Relaxed structures from a DFT study of the asymmetric 46.8° grain boundary (1 -12 8)/(14 -3 2) (Σ19) in CsCl-type NiAl

They can include metastable forms and reference structures, such as a clean host or a free molecule. Learned potentials proposed many of the starting structures, and made any amorphous part.

A form of the boundary (154 Al and 154 Ni atoms), relaxed in r2SCAN:
308
Lattice="10.3254 0 0.0061 -3.9713 11.4825 0.0078 -1.6907 -5.014 31.2461" pbc="T T T"
Ni 0 0 0
Al -1.983 7.161 0.071
Ni 0.017 2.856 0.18
Al -1.978 10.024 0.24
Ni 0.022 5.705 0.343
Al 1.999 1.396 0.44
Ni 0.008 8.567 0.528
Ni 3.99 -0.054 0.743
Al 1.997 4.255 0.654
Al 1.99 7.102 0.87
Ni 3.988 2.806 0.965
Al 1.987 9.978 1.105
Ni 3.985 5.663 1.219
Al 5.958 1.361 1.35
Ni 3.952 8.509 1.443
Al 5.954 4.215 1.552
Ni 7.939 -0.112 1.676
Al 5.949 7.055 1.738
Ni 7.927 2.762 1.845
Al 5.951 9.907 1.893
Ni 7.956 5.61 2.002
Al -0.408 1.292 2.089
Ni -2.367 8.449 2.124
Ni 1.62 -0.17 2.312
Al -0.395 4.149 2.254
Al -0.383 6.981 2.409
Ni 1.591 2.681 2.508
Al -0.378 9.861 2.608
Ni 1.611 5.542 2.734
Al 3.597 1.248 2.817
Ni 1.596 8.397 2.932
Al 3.58 4.091 3.051
Ni 5.576 -0.219 3.217
Al 3.572 6.942 3.309
Ni 5.537 2.694 3.497
Al 3.541 9.797 3.548
Al 7.513 1.208 3.737
Ni 5.52 5.47 3.71
Ni 5.499 8.343 3.824
Al 7.539 4.076 3.918
Ni 9.492 -0.31 3.977
Al -2.789 6.932 4.051
Ni -0.828 2.627 4.174
Al -2.804 9.713 4.177
Al 1.172 1.094 4.371
Ni -0.785 5.434 4.356
Ni -0.755 8.268 4.413
Ni 3.208 -0.305 4.638
Al 1.187 3.968 4.568
Al 1.223 6.842 4.772
Ni 3.172 2.529 4.863
Al 1.207 9.667 5.043
Ni 3.184 5.316 5.145
Al 5.134 1.118 5.309
Ni 3.16 8.185 5.473
Ni 7.028 -0.332 5.679
Al 5.159 6.75 5.745
Ni 7.157 2.578 5.803
Al 5.176 3.944 5.831
Ni 7.222 5.461 5.899
Al 5.042 9.607 5.924
Al 9.06 1.081 6.001
Ni 0.667 -0.543 6.177
Ni -3.236 8.148 6.235
Ni 0.797 2.379 6.329
Al -1.224 9.553 6.339
Al -1.118 6.755 6.399
Al -1.175 3.916 6.479
Ni 0.868 5.331 6.532
Al 2.79 0.939 6.709
Ni 0.894 8.04 6.874
Al 2.706 3.7 6.996
Ni 4.662 -0.599 7.079
Al 2.851 6.56 7.294
Al 2.705 9.527 7.635
Al 6.51 1.101 7.708
Ni 8.532 -0.332 7.815
Ni 4.737 7.857 7.82
Ni 6.943 4.127 7.863
Al 0.318 0.8 8.122
Ni 2.117 -0.77 8.232
Ni 4.692 2.915 8.227
Al -3.956 9.532 8.298
Ni -1.647 2.226 8.364
Ni 0.615 3.663 8.365
Al -3.038 6.787 8.439
Al -0.613 8.479 8.611
Ni 2.375 1.775 8.876
Al 5.053 5.297 8.86
Al 0.835 6.09 8.866
Al -1.399 4.504 9.311
Ni 4.09 -0.841 9.474
Al 2.707 4.024 9.646
Ni 1.613 8.409 9.646
Ni 4.074 9.601 9.62
Al 6.681 2.87 9.808
Ni 3.202 6.461 9.785
Ni -2.434 8.94 9.985
Al 4.412 1.414 10.135
Ni 5.592 7.588 10.1
Al 8.394 0.555 10.186
Al 0.331 2.264 10.201
Ni -1.002 6.771 10.314
Al 1.954 -0.09 10.546
Ni 6.963 5.258 10.488
Al 6.056 -0.897 10.706
Ni 0.586 4.568 10.853
Ni 4.706 3.713 11.012
Al -0.387 -1.63 11.058
Al -0.358 9.063 11.213
Ni -1.711 2.876 11.285
Al 3.513 8.246 11.408
Ni 2.416 2.245 11.474
Al 1.199 6.791 11.606
Ni 6.383 1.373 11.701
Al -2.896 7.437 11.671
Ni -0.027 0.636 11.949
Al 5.024 5.984 11.862
Ni 4.039 -0.134 12.03
Al -1.345 5.199 12.147
Ni 7.937 -0.895 12.234
Al 2.714 4.512 12.326
Ni 1.587 -1.665 12.498
Al 6.662 3.706 12.527
Ni 1.576 9.017 12.68
Al 0.351 2.954 12.779
Al 4.364 2.162 12.936
Ni 5.472 8.22 12.886
Ni -0.829 7.486 13.025
Al 8.317 1.373 13.171
Al 2.001 0.624 13.317
Ni 3.102 6.746 13.301
Ni 0.734 5.247 13.53
Ni -3.294 5.933 13.497
Al 5.951 -0.181 13.554
Al -0.423 -0.949 13.765
Ni 4.684 4.458 13.835
Al 3.57 -1.699 13.935
Ni -1.667 3.675 14.042
Ni 2.367 2.893 14.211
Al 3.53 9.018 14.162
Al -2.827 8.231 14.341
Ni 6.319 2.113 14.434
Al 1.131 7.469 14.544
Ni -0.002 1.355 14.616
Ni 3.967 0.58 14.799
Al 5.082 6.702 14.762
Al -1.245 5.934 14.921
Ni 7.918 -0.196 15.02
Al 2.691 5.164 15.14
Ni 1.587 -0.959 15.19
Al 6.676 4.392 15.341
Ni 5.521 -1.719 15.456
Al 0.357 3.647 15.51
Ni -0.836 -2.493 15.626
Al 4.324 2.849 15.742
Ni -0.839 8.215 15.796
Al -1.995 2.105 15.911
Al 1.99 1.332 16.111
Ni 3.095 7.455 16.062
Ni -3.236 6.692 16.232
Al 5.927 0.562 16.331
Al -0.4 -0.206 16.49
Ni 0.715 5.916 16.452
Ni 4.684 5.141 16.636
Al 3.551 -0.973 16.708
Ni -1.637 4.383 16.818
Al 7.509 -1.735 16.91
Ni 2.315 3.604 17.04
Al 1.152 -2.522 17.089
Ni 6.349 2.822 17.209
Al 1.112 8.195 17.317
Ni -0.002 2.038 17.417
Al 5.105 7.445 17.487
Ni 3.948 1.25 17.721
Al -1.269 6.677 17.698
Ni 7.976 0.563 17.754
Al 2.681 5.872 17.935
Ni 1.58 -0.25 17.951
Al -3.635 5.123 18.081
Ni 5.51 -0.99 18.227
Al 0.318 4.334 18.315
Ni -0.79 -1.724 18.366
Al 4.331 3.542 18.473
Ni 3.106 -2.521 18.571
Al -1.98 2.79 18.724
Ni 3.094 8.161 18.753
Al 1.968 1.984 18.926
Ni -3.255 7.391 19.018
Al 6.027 1.297 19.104
Ni 0.643 6.63 19.221
Ni 4.709 5.86 19.303
Al -0.342 0.512 19.39
Al 7.578 -0.941 19.581
Al 3.483 -0.295 19.646
Ni -1.701 5.123 19.55
Al 1.168 -1.75 19.844
Ni 2.265 4.252 19.778
Al 5.04 -2.567 20.039
Ni 6.393 3.62 19.967
Ni -0.024 2.783 20.239
Al 5.069 8.126 20.194
Ni 4.096 1.928 20.399
Al -1.374 7.393 20.546
Al 2.728 6.586 20.705
Ni -2.281 1.238 20.763
Ni 5.684 -0.275 20.938
Al 4.351 4.233 21.051
Al 0.27 5.082 21.116
Al -3.712 5.942 21.065
Ni -0.91 -1.092 21.152
Ni 7.116 -2.444 21.266
Al -1.999 3.626 21.444
Ni 1.48 0.035 21.467
Ni 0.608 -3.104 21.632
Ni 3.069 -1.913 21.606
Al 1.975 2.472 21.606
Ni 0.592 7.337 21.778
Al 6.081 1.992 21.941
Al 3.847 0.406 22.386
Al -0.371 1.199 22.392
Ni 2.307 4.722 22.375
Al 5.295 -1.983 22.641
Al 7.72 -0.291 22.813
Ni 4.067 2.833 22.887
Ni 6.329 4.27 22.888
Al 8.638 -3.036 22.954
Ni -0.01 3.582 23.025
Ni 2.565 7.266 23.02
Al 4.364 5.696 23.129
Ni -0.055 -1.361 23.432
Ni -2.261 2.369 23.389
Ni -3.85 6.828 23.437
Al -1.828 5.395 23.543
Al 1.977 -3.031 23.617
Al 1.831 -0.064 23.957
Ni 0.02 7.095 24.172
Al 1.976 2.796 24.256
Ni 3.788 -1.543 24.377
Al 1.892 5.557 24.542
Ni 3.814 1.166 24.719
Al 5.856 2.58 24.773
Al 5.905 -3.057 24.913
Al 5.8 -0.259 24.852
Ni 3.885 4.117 24.922
Ni 7.918 -1.652 25.016
Ni 4.015 7.039 25.075
Al -0.36 -3.111 25.328
Al -4.378 5.415 25.25
Ni -2.54 1.035 25.352
Al -0.494 2.553 25.42
Ni -2.475 3.918 25.448
Al -0.477 -0.254 25.506
Ni -2.346 6.828 25.572
Ni 1.522 -1.688 25.778
Al -0.452 5.378 25.942
Ni 1.498 1.18 26.106
Al 3.475 -3.171 26.209
Ni 1.509 3.967 26.388
Al 3.459 -0.346 26.48
Ni 1.474 6.801 26.613
Al 3.495 2.528 26.683
Ni 5.437 -1.771 26.838
Ni 5.467 1.062 26.896
Al 3.51 5.402 26.881
Al 7.486 -3.216 27.075
Ni 5.51 3.869 27.077
Al 7.471 -0.435 27.2
Al -2.858 2.42 27.333
Ni -4.81 6.806 27.275
Ni -0.817 -1.847 27.427
Ni -0.838 1.026 27.542
Al -2.831 5.289 27.515
Al 1.141 -3.301 27.703
Ni -0.855 3.802 27.755
Al 1.11 -0.445 27.943
Ni -0.894 6.715 28.035
Al 1.102 2.405 28.201
Ni 3.085 -1.901 28.32
Al 1.085 5.248 28.435
Ni 3.071 0.955 28.517
Al 5.06 -3.365 28.644
Ni 3.091 3.815 28.743
Al 5.065 -0.485 28.842
Ni 3.061 6.666 28.94
Al 5.077 2.347 28.998
Ni 7.048 -1.953 29.128
Ni -3.274 0.886 29.25
Al 5.09 5.204 29.162
Al -1.269 -3.411 29.358
Ni -3.245 3.734 29.406
Al -1.267 -0.559 29.513
Ni -3.257 6.608 29.576
Al -1.272 2.282 29.699
Ni 0.73 -2.013 29.808
Al -1.276 5.135 29.902
Ni 0.697 0.834 30.032
Al 2.695 -3.482 30.146
Ni 0.694 3.69 30.286
Al 2.692 -0.606 30.381
Ni 0.692 6.55 30.509
Al 2.685 2.241 30.597
Ni 4.674 -2.071 30.724
Al 2.683 5.1 30.812
Ni 4.66 0.791 30.908
Al 6.659 -3.528 31.011
Ni 4.665 3.64 31.071
Al 6.665 -0.665 31.18

A form of the boundary (152 Al and 152 Ni atoms), relaxed in r2SCAN:
304
Lattice="10.3254 0 0.0118 -3.9713 11.4825 -0.0041 1.1278 4.3722 30.8419" pbc="T T T"
Al 0 0 0
Al 0.01 2.86 0.139
Ni -1.963 7.158 0.086
Ni -1.974 10.024 0.221
Al 0.022 5.712 0.304
Ni 2.021 1.403 0.416
Al 0.016 8.569 0.528
Ni 2.001 4.269 0.597
Ni 2.015 7.114 0.833
Al 0.008 11.419 0.762
Al 3.976 2.807 1.014
Ni 1.992 9.973 1.08
Al 3.973 5.662 1.275
Ni 5.943 1.338 1.358
Al 3.963 8.529 1.472
Ni 5.941 4.192 1.613
Al 3.955 11.367 1.663
Al 7.925 2.736 1.821
Ni 5.939 7.077 1.798
Ni 5.953 9.919 1.913
Ni 9.943 1.291 2.029
Al 7.928 5.605 1.997
Ni -0.355 4.145 2.184
Al -2.371 8.465 2.151
Al -2.362 11.293 2.299
Ni -0.366 6.978 2.375
Al 1.621 2.697 2.475
Ni -0.371 9.861 2.619
Al 1.635 5.544 2.687
Ni 3.577 1.229 2.86
Al 1.607 8.416 2.933
Ni 3.609 4.063 3.168
Al 1.593 11.237 3.203
Ni 3.565 7.038 3.419
Al 5.521 2.605 3.482
Al 5.512 5.523 3.676
Ni 3.558 9.816 3.658
Ni 7.472 1.132 3.798
Ni 7.484 3.996 3.89
Al 5.569 8.422 3.857
Al 5.574 11.241 3.941
Al 9.501 2.561 4.06
Ni 7.498 6.939 4.063
Al -0.824 5.372 4.233
Ni 1.194 1.125 4.262
Ni -2.729 9.768 4.265
Al -0.78 8.268 4.421
Ni 1.302 3.969 4.51
Ni 1.169 6.808 4.684
Al -0.735 11.153 4.695
Ni 1.219 9.625 5.019
Al 3.211 2.411 5.075
Al 3.149 5.498 5.236
Ni 5.214 0.961 5.33
Ni 5.008 3.98 5.625
Ni 5.169 6.954 5.746
Al 6.99 2.439 5.835
Al 3.223 8.347 5.758
Al 3.162 11.069 5.844
Al 7.069 5.402 5.914
Ni 5.318 9.861 5.854
Ni 9.157 0.969 6.062
Ni 8.96 3.713 6.098
Al 0.749 2.387 6.214
Ni -1.232 6.689 6.163
Al -2.882 11.126 6.298
Al 7.231 8.266 6.361
Ni -0.992 9.542 6.422
Al 0.665 5.171 6.488
Al 0.779 7.775 6.826
Ni 2.587 3.876 6.96
Ni -0.425 11.953 7.038
Ni 1.428 9.909 7.461
Al 4.631 5.472 7.626
Ni 6.61 3.977 7.705
Al 4.456 2.686 7.783
Ni 5.175 8.484 7.806
Al 8.751 5.061 8.031
Ni 0.22 3.474 8.127
Ni 2.899 7.266 8.093
Al 8.359 2.214 8.159
Ni 6.861 6.549 8.269
Ni -1.179 7.897 8.251
Al 5.599 11.075 8.34
Al 1.876 11.992 8.319
Al 1.758 1.323 8.409
Ni 0.612 5.929 8.737
Al -0.717 10.319 8.771
Al 3.315 9.576 8.901
Al 7.202 8.826 9.205
Ni 2.289 3.492 9.349
Al 0.951 8.149 9.477
Ni 6.205 2.501 9.551
Al 4.912 7.21 9.726
Ni -0.144 12.632 9.704
Ni 10.091 1.684 9.754
Ni 3.796 11.869 9.942
Al 2.646 5.738 10.027
Al 6.588 4.891 10.089
Al 8.916 6.535 10.1
Ni 1.402 10.394 10.211
Ni -2.687 11.081 10.166
Al 0.161 4.169 10.44
Ni 5.246 9.595 10.393
Al 4.236 3.43 10.646
Ni -1.129 8.857 10.724
Al 8.176 2.651 10.903
Ni 2.933 8.038 10.922
Al 1.802 1.873 11.088
Ni 6.872 7.18 11.17
Al 1.776 12.546 11.31
Ni 0.644 6.477 11.389
Al 5.703 11.752 11.535
Ni 4.609 5.697 11.602
Al -0.623 11.07 11.598
Ni 8.526 4.91 11.831
Al 3.335 10.287 11.817
Ni 2.229 4.17 11.934
Al 7.26 9.504 12.031
Ni 6.181 3.412 12.12
Al 0.95 8.791 12.199
Ni 10.123 2.612 12.366
Al 4.926 8.016 12.422
Ni 3.77 1.838 12.549
Al -1.409 7.24 12.658
Al 2.6 6.464 12.829
Ni 3.744 12.543 12.78
Ni -2.615 11.783 12.947
Al 6.558 5.675 13.057
Ni 1.358 11.024 13.147
Al 0.209 4.9 13.229
Al 4.18 4.122 13.433
Ni 5.313 10.239 13.383
Ni -1.031 9.513 13.497
Al 8.137 3.346 13.663
Ni 2.95 8.752 13.731
Al 1.784 2.59 13.83
Ni 6.914 7.963 13.938
Al 1.77 13.307 14.036
Ni 0.603 7.189 14.092
Ni 4.573 6.421 14.31
Al 5.74 12.529 14.257
Al -0.621 11.769 14.428
Ni 8.539 5.644 14.516
Al 3.341 10.998 14.649
Ni 2.192 4.874 14.679
Al 7.317 10.228 14.841
Ni 6.154 4.096 14.902
Al 0.955 9.466 15.014
Ni 10.121 3.338 15.113
Al 4.937 8.691 15.244
Ni 3.766 2.581 15.315
Al -1.404 7.928 15.42
Ni 3.752 13.275 15.525
Al 2.58 7.165 15.597
Ni -2.604 12.518 15.727
Al 6.563 6.39 15.826
Ni 1.364 11.76 15.939
Al 0.2 5.628 16
Al 4.177 4.858 16.191
Ni 5.326 10.982 16.162
Ni -1.022 10.212 16.325
Al 8.139 4.087 16.413
Ni 2.944 9.435 16.531
Al 1.777 3.326 16.584
Ni 6.914 8.667 16.749
Al 5.747 2.548 16.804
Ni 0.603 7.893 16.902
Al 5.734 13.266 17.01
Ni 4.567 7.104 17.109
Al -0.62 12.51 17.178
Ni 8.549 6.343 17.343
Al 3.337 11.734 17.407
Ni 2.204 5.617 17.458
Al 7.308 10.956 17.611
Ni 6.159 4.832 17.694
Al 0.959 10.181 17.783
Ni 10.132 4.073 17.893
Al 4.917 9.391 18.012
Ni 3.773 3.313 18.06
Al -1.399 8.615 18.171
Ni 3.747 14.018 18.292
Al 2.591 7.84 18.418
Ni -2.606 13.244 18.474
Al 6.567 7.064 18.641
Ni 1.336 12.444 18.72
Al 0.257 6.351 18.809
Ni 5.288 11.686 18.906
Al 4.182 5.569 19.023
Ni -1.009 10.946 19.009
Al 8.14 4.786 19.242
Ni 2.908 10.158 19.238
Al 1.815 4.103 19.305
Al 5.741 3.31 19.531
Ni 6.873 9.379 19.452
Ni 0.646 8.676 19.67
Al 5.716 13.983 19.752
Ni 4.584 7.818 19.918
Al -0.658 13.205 19.937
Ni 8.647 6.999 20.116
Al 3.281 12.426 20.195
Ni 2.272 6.26 20.448
Al 7.357 11.687 20.401
Ni 6.115 5.462 20.629
Ni 10.204 4.775 20.674
Al -1.398 9.321 20.74
Al 4.871 10.118 20.813
Al 0.929 10.964 20.751
Ni 3.721 3.987 20.898
Ni 7.662 3.224 21.136
Al 2.605 8.646 21.114
Ni -2.574 14.172 21.087
Ni 1.312 13.355 21.289
Al 6.566 7.707 21.364
Ni 5.228 12.364 21.492
Al 0.316 7.029 21.635
Al 4.202 6.279 21.939
Al 8.234 5.536 22.07
Ni 6.905 9.926 22.104
Al 5.76 14.533 22.431
Al 5.641 3.864 22.522
Al 1.918 4.781 22.501
Ni 8.697 7.959 22.589
Ni 0.656 9.307 22.571
Ni 4.619 8.59 22.747
Ni 7.297 12.382 22.713
Al -0.841 13.642 22.682
Al -1.233 10.795 22.809
Ni 2.342 7.372 23.034
Ni 0.907 11.879 23.136
Al 3.061 13.17 23.058
Al 2.886 10.384 23.215
Ni 6.09 5.947 23.38
Ni 7.942 3.903 23.803
Ni 4.93 11.98 23.881
Al 6.738 8.081 24.014
Ni 8.509 6.314 24.419
Al 6.852 10.684 24.352
Al 10.399 4.73 24.542
Al 0.287 7.59 24.479
Al 6.769 13.469 24.627
Ni 8.749 9.167 24.677
Ni -1.443 12.143 24.742
Ni -1.64 14.887 24.779
Al 0.449 10.453 24.926
Al 4.355 4.787 24.997
Ni 2.199 5.995 24.986
Al 0.527 13.416 25.006
Al 4.294 7.509 25.083
Ni 2.348 8.902 25.094
Ni 2.509 11.876 25.216
Ni 2.303 14.895 25.51
Al 4.369 10.358 25.605
Ni 6.298 6.231 25.821
Al 4.307 13.445 25.765
Al 8.252 4.703 26.146
Ni 6.349 9.048 26.156
Ni 6.215 11.887 26.331
Al 8.298 7.588 26.419
Ni 10.246 6.088 26.575
Al 8.341 10.484 26.608
Ni 6.324 14.731 26.578
Ni 0.019 8.917 26.777
Al -1.984 13.295 26.781
Al 1.943 4.615 26.899
Al 1.948 7.434 26.983
Ni 0.033 11.86 26.951
Ni 0.045 14.724 27.042
Ni 3.96 6.04 27.183
Al 2.005 10.333 27.165
Ni 3.952 8.817 27.421
Al 1.996 13.25 27.358
Al 5.925 4.618 27.638
Ni 3.908 11.793 27.672
Al 5.91 7.44 27.907
Ni 3.941 14.626 27.98
Ni 7.888 5.995 28.221
Al 5.882 10.311 28.153
Al 5.896 13.159 28.365
Al 9.879 4.563 28.541
Ni 7.884 8.878 28.466
Al 9.889 7.391 28.69
Ni 7.873 11.711 28.656
Al -0.41 10.251 28.843
Ni -2.426 14.565 28.811
Ni 1.564 5.937 28.927
Ni 1.579 8.779 29.042
Al -0.408 13.12 29.019
Al 3.562 4.489 29.177
Ni 1.577 11.664 29.228
Al 3.554 7.327 29.368
Ni 1.574 14.518 29.483
Al 3.544 10.194 29.566
Ni 5.525 5.883 29.76
Al 3.541 13.049 29.826
Ni 5.502 8.742 30.008
Al 7.51 4.437 30.079
Ni 5.516 11.586 30.243
Al 7.501 7.287 30.312
Ni 5.497 14.452 30.425
Al 7.495 10.144 30.537
Ni 9.492 5.832 30.62
Al 7.507 12.996 30.701
Ni 9.48 8.698 30.755

A form of the boundary (154 Al and 154 Ni atoms), relaxed in r2SCAN:
308
Lattice="10.3254 0 0.003 -3.9713 11.4825 0.0067 -2.0667 -5.2831 31.242" pbc="T T T"
Ni 0 0 0
Al -1.988 7.155 0.08
Ni 0.012 2.866 0.183
Al -1.982 10.017 0.252
Ni 0.016 5.708 0.362
Al 1.994 1.398 0.463
Ni -0.013 8.551 0.547
Al 1.992 4.265 0.672
Ni 3.989 -0.067 0.761
Al 1.984 7.102 0.869
Ni 3.985 2.829 0.997
Al 1.986 9.953 1.076
Ni 3.984 5.678 1.219
Al 5.958 1.364 1.315
Ni 3.947 8.492 1.405
Al 5.962 4.245 1.526
Ni 7.935 -0.125 1.637
Al 5.952 7.051 1.738
Ni 7.926 2.782 1.851
Al 5.95 9.895 1.889
Ni 7.954 5.613 2.02
Al -0.408 1.285 2.078
Ni -2.373 8.445 2.148
Ni 1.609 -0.187 2.337
Al -0.402 4.167 2.258
Al -0.395 6.985 2.446
Ni 1.564 2.691 2.522
Al -0.381 9.847 2.626
Ni 1.598 5.564 2.746
Al 3.569 1.246 2.813
Ni 1.596 8.379 2.946
Ni 5.594 -0.254 3.147
Al 3.561 4.123 3.063
Al 3.577 6.936 3.319
Ni 5.516 2.739 3.371
Al 3.556 9.766 3.506
Al 7.524 1.231 3.686
Ni 5.537 5.469 3.731
Ni 5.517 8.329 3.815
Ni 9.492 -0.326 3.958
Al 7.527 4.039 3.98
Ni -0.793 2.636 4.135
Al -2.786 6.939 4.083
Al -2.784 9.706 4.222
Al 1.193 1.09 4.385
Ni -0.815 5.424 4.393
Ni -0.757 8.274 4.479
Al 1.19 3.98 4.571
Ni 3.224 -0.325 4.672
Al 1.211 6.836 4.814
Ni 3.187 2.58 4.894
Al 1.227 9.659 5.039
Al 5.123 1.153 5.067
Ni 3.183 5.327 5.19
Ni 7.09 -0.311 5.524
Ni 3.16 8.151 5.491
Al 5.248 3.903 5.793
Al 5.176 6.753 5.774
Al 9.095 1.076 5.919
Ni 7.211 5.5 5.926
Al 5.057 9.603 5.9
Ni 0.692 -0.56 6.2
Ni 0.761 2.394 6.328
Ni -3.181 8.205 6.331
Al -1.28 3.874 6.482
Ni 0.831 5.282 6.542
Al -1.132 6.736 6.461
Al -1.099 9.564 6.474
Al 2.778 0.933 6.736
Ni 4.876 -0.263 6.88
Ni 0.902 8.047 6.933
Al 2.663 3.707 7.031
Al 6.712 1.616 7.132
Al 2.776 6.537 7.4
Al 2.718 9.528 7.523
Ni 8.419 -0.278 7.76
Ni 6.834 4.025 7.803
Ni 4.678 7.863 7.792
Ni 4.598 2.568 8.009
Al 0.234 0.778 8.094
Ni 2.029 -0.808 8.328
Al -4.103 9.562 8.336
Ni -1.685 2.186 8.429
Ni 0.479 3.656 8.376
Al -3.173 6.694 8.435
Ni -1.043 8.102 8.425
Al 4.268 -1.441 8.764
Al 4.895 5.089 8.82
Al 0.559 6.103 8.832
Ni 2.196 1.767 8.851
Ni 6.173 0.214 8.98
Al -1.579 4.412 9.339
Ni 1.541 8.21 9.63
Ni 3.87 9.608 9.617
Al 6.488 2.687 9.712
Al 2.499 3.907 9.686
Ni 3.047 6.204 9.932
Ni -2.637 8.823 9.983
Al 4.175 1.171 10.061
Ni 5.365 7.473 10.079
Al 8.279 0.456 10.227
Al 0.168 2.187 10.204
Ni -1.247 6.613 10.374
Ni 6.744 5.103 10.476
Al 1.758 -0.212 10.571
Al 5.823 -1.114 10.88
Ni 0.411 4.489 10.867
Ni 4.516 3.574 10.975
Al -0.571 -1.77 11.075
Al -0.543 8.892 11.081
Ni -1.902 2.758 11.27
Al 3.344 8.129 11.39
Ni 2.261 2.08 11.459
Ni 6.17 1.2 11.606
Al 1.007 6.671 11.612
Al -3.121 7.308 11.663
Al 4.841 5.842 11.871
Ni -0.213 0.528 11.962
Ni 3.8 -0.295 12.073
Al -1.548 5.066 12.156
Ni 7.785 -1.041 12.28
Al 2.533 4.373 12.332
Ni 1.433 -1.803 12.484
Al 6.459 3.552 12.494
Ni 1.349 8.87 12.69
Al 0.174 2.832 12.774
Al 4.183 2.012 12.917
Ni 5.271 8.089 12.9
Ni -1.027 7.367 13.008
Al 8.104 1.243 13.148
Al 1.806 0.492 13.332
Ni 2.909 6.615 13.288
Ni 0.544 5.118 13.545
Ni -3.498 5.791 13.496
Al 5.755 -0.306 13.555
Al -0.592 -1.082 13.769
Al 3.375 -1.842 13.944
Ni 4.501 4.305 13.85
Ni -1.867 3.526 14.013
Ni 2.189 2.751 14.208
Al 3.329 8.881 14.164
Al -3.021 8.091 14.335
Ni 6.122 1.982 14.426
Al 0.936 7.334 14.54
Ni -0.205 1.231 14.611
Ni 3.777 0.449 14.826
Al 4.885 6.56 14.763
Al -1.45 5.793 14.911
Ni 7.729 -0.327 15.012
Al 2.508 5.026 15.133
Ni 1.398 -1.099 15.187
Al 6.493 4.248 15.343
Ni 5.333 -1.847 15.455
Al 0.161 3.51 15.498
Ni -1.029 -2.631 15.623
Al 4.135 2.71 15.748
Ni -1.037 8.068 15.791
Al -2.196 1.973 15.903
Al 1.788 1.195 16.113
Ni 2.898 7.32 16.059
Ni -3.433 6.548 16.234
Al 5.747 0.428 16.335
Ni 0.519 5.772 16.421
Al -0.588 -0.339 16.483
Ni 4.501 4.99 16.635
Al 3.361 -1.113 16.706
Ni -1.826 4.239 16.82
Al 7.318 -1.87 16.911
Ni 2.107 3.47 17.038
Al 0.967 -2.66 17.082
Ni 6.164 2.694 17.234
Al 0.922 8.063 17.302
Ni -0.205 1.915 17.396
Al 4.889 7.303 17.477
Ni 3.753 1.103 17.701
Al -1.459 6.527 17.691
Ni 7.795 0.43 17.75
Al 2.491 5.729 17.914
Ni 1.388 -0.395 17.959
Al -3.807 4.977 18.098
Ni 5.324 -1.146 18.238
Ni -0.975 -1.868 18.346
Al 0.113 4.208 18.329
Al 4.123 3.389 18.472
Ni 2.948 -2.649 18.556
Al -2.162 2.668 18.752
Ni 2.863 8.024 18.762
Al 1.763 1.848 18.914
Ni -3.489 7.261 18.966
Al 5.844 1.154 19.09
Ni 0.496 6.516 19.173
Ni 4.51 5.693 19.284
Al -0.544 0.379 19.375
Al 7.417 -1.088 19.583
Al 3.289 -0.45 19.634
Ni -1.874 5.021 19.64
Ni 2.035 4.141 19.788
Al 0.952 -1.908 19.857
Ni 6.198 3.463 19.976
Al 4.84 -2.671 20.165
Al 4.868 7.991 20.171
Ni -0.219 2.647 20.271
Ni 3.886 1.732 20.379
Al -1.526 7.335 20.366
Al 2.539 6.433 20.675
Ni -2.448 1.118 20.77
Ni 5.544 -0.393 20.872
Al 4.129 4.034 21.042
Al -3.982 5.765 21.02
Ni -1.069 -1.252 21.167
Al 0.121 5.05 21.185
Ni 6.934 -2.602 21.264
Ni 1.249 0.017 21.314
Al -2.191 3.534 21.534
Ni 0.426 -3.387 21.629
Ni 2.755 -1.989 21.617
Al 1.797 2.313 21.56
Al 5.875 1.809 21.907
Ni -1.877 6.007 22.266
Al 3.738 0.118 22.414
Al -0.598 1.131 22.426
Ni 2.101 4.454 22.395
Al 0.028 7.662 22.482
Ni 5.339 -1.881 22.821
Al 7.469 -0.473 22.812
Ni 5.982 4.035 22.817
Al 8.4 -3.341 22.91
Ni 3.818 2.565 22.87
Ni 2.267 7.029 22.919
Ni -0.301 3.653 23.237
Al 4.062 5.443 23.153
Ni -2.537 2.196 23.443
Ni -0.382 -1.642 23.454
Ni -4.122 6.499 23.486
Al 1.579 -3.307 23.723
Al 1.52 -0.316 23.846
Al -2.415 4.605 24.114
Al 1.633 2.514 24.215
Ni 3.395 -1.826 24.313
Ni -0.579 6.484 24.366
Al 1.518 5.288 24.51
Ni 3.465 0.939 24.704
Al 5.395 -3.343 24.772
Al 5.429 -0.515 24.786
Al 5.577 2.347 24.764
Ni 7.477 -1.984 24.915
Ni 3.535 3.827 24.918
Ni 3.604 6.78 25.047
Al -0.76 -3.383 25.347
Ni -2.914 0.721 25.32
Al -4.799 5.145 25.327
Al -0.88 -0.532 25.472
Al -0.951 2.318 25.453
Ni -2.794 6.532 25.722
Ni 1.136 -1.93 25.755
Ni 1.114 0.894 26.056
Al 3.069 -3.439 26.208
Al -0.826 5.067 26.179
Al 3.086 -0.615 26.432
Ni 1.109 3.641 26.352
Ni 1.073 6.546 26.575
Al 3.106 2.241 26.675
Ni 5.053 -2.053 26.767
Ni 5.111 0.797 26.853
Al 3.104 5.131 26.861
Al 7.08 -3.485 27.024
Ni 5.089 3.585 27.111
Al 7.083 -0.718 27.163
Al -3.23 2.181 27.267
Ni -5.196 6.547 27.288
Ni -1.22 -2.108 27.431
Ni -1.24 0.752 27.515
Al -3.227 4.989 27.56
Al 0.74 -3.545 27.74
Al 0.72 -0.715 27.927
Ni -1.22 3.482 27.875
Ni -1.297 6.475 28.099
Al 0.736 2.098 28.183
Ni 2.701 -2.158 28.3
Al 0.728 4.974 28.433
Ni 2.699 0.657 28.5
Al 4.678 -3.627 28.62
Ni 2.733 3.53 28.724
Al 4.692 -0.764 28.8
Ni 2.688 6.408 28.909
Al 4.698 2.054 28.988
Ni 6.67 -2.224 29.098
Ni -3.657 0.608 29.226
Al 4.704 4.936 29.168
Al -1.654 -3.674 29.358
Ni -3.63 3.439 29.395
Al -1.655 -0.83 29.508
Ni -3.639 6.346 29.609
Al -1.665 1.976 29.72
Ni 0.35 -2.271 29.841
Al -1.662 4.856 29.931
Ni 0.312 0.543 30.027
Al 2.311 -3.733 30.17
Ni 0.312 3.392 30.249
Al 2.313 -0.881 30.377
Ni 0.307 6.288 30.485
Al 2.305 1.956 30.574
Ni 4.309 -2.33 30.699
Al 2.302 4.823 30.783
Ni 4.28 0.513 30.884
Al 6.279 -3.796 30.994
Ni 4.285 3.355 31.064
Al 6.285 -0.934 31.167
